Relaxed structures: Sr2AsF

In strained Sr2AsF, one As atom in 8 was replaced by Se or Te. All runs used one cell of 32 atoms, in which the atoms and the lattice normal to the strained plane relaxed.

Sr2AsF (P4/mmm), under -3% of biaxial strain in the (001) plane (on the ordered crystal's own axes), relaxed in PBEsol (Quantum ESPRESSO):
{"group": "P4/mmm", "cell": {"a": 4.848, "c": 4.104}, "sites": [["As", "1d", 0.5, 0.5, 0.5], ["F", "1a", 0, 0, 0], ["Sr", "2f", 0, 0.5, 0]]}

Se substituting for As in Sr2AsF (P4/mmm), under -3% of biaxial strain in the (001) plane (on the ordered crystal's own axes), 1 in 8, relaxed in PBEsol (Quantum ESPRESSO):
{"group": "I4/mmm", "cell": {"a": 9.696, "c": 16.392}, "sites": [["As", "2a", 0, 0, 0], ["As", "4c", 0, 0.5, 0], ["As", "4d", 0, 0.5, 0.25], ["As", "4e", 0, 0, 0.2511], ["F", "16m", 0.2489, 0.2489, 0.3768], ["Se", "2b", 0, 0, 0.5], ["Sr", "16n", 0, 0.2491, 0.1236], ["Sr", "16n", 0, 0.2533, 0.3718]]}

Te substituting for As in Sr2AsF (P4/mmm), under -3% of biaxial strain in the (001) plane (on the ordered crystal's own axes), 1 in 8, relaxed in PBEsol (Quantum ESPRESSO):
{"group": "I4/mmm", "cell": {"a": 9.696, "c": 16.584}, "sites": [["As", "2a", 0, 0, 0], ["As", "4c", 0, 0.5, 0], ["As", "4d", 0, 0.5, 0.25], ["As", "4e", 0, 0, 0.2489], ["F", "16m", 0.2492, 0.2492, 0.3748], ["Sr", "16n", 0, 0.2487, 0.1218], ["Sr", "16n", 0, 0.256, 0.3673], ["Te", "2b", 0, 0, 0.5]]}
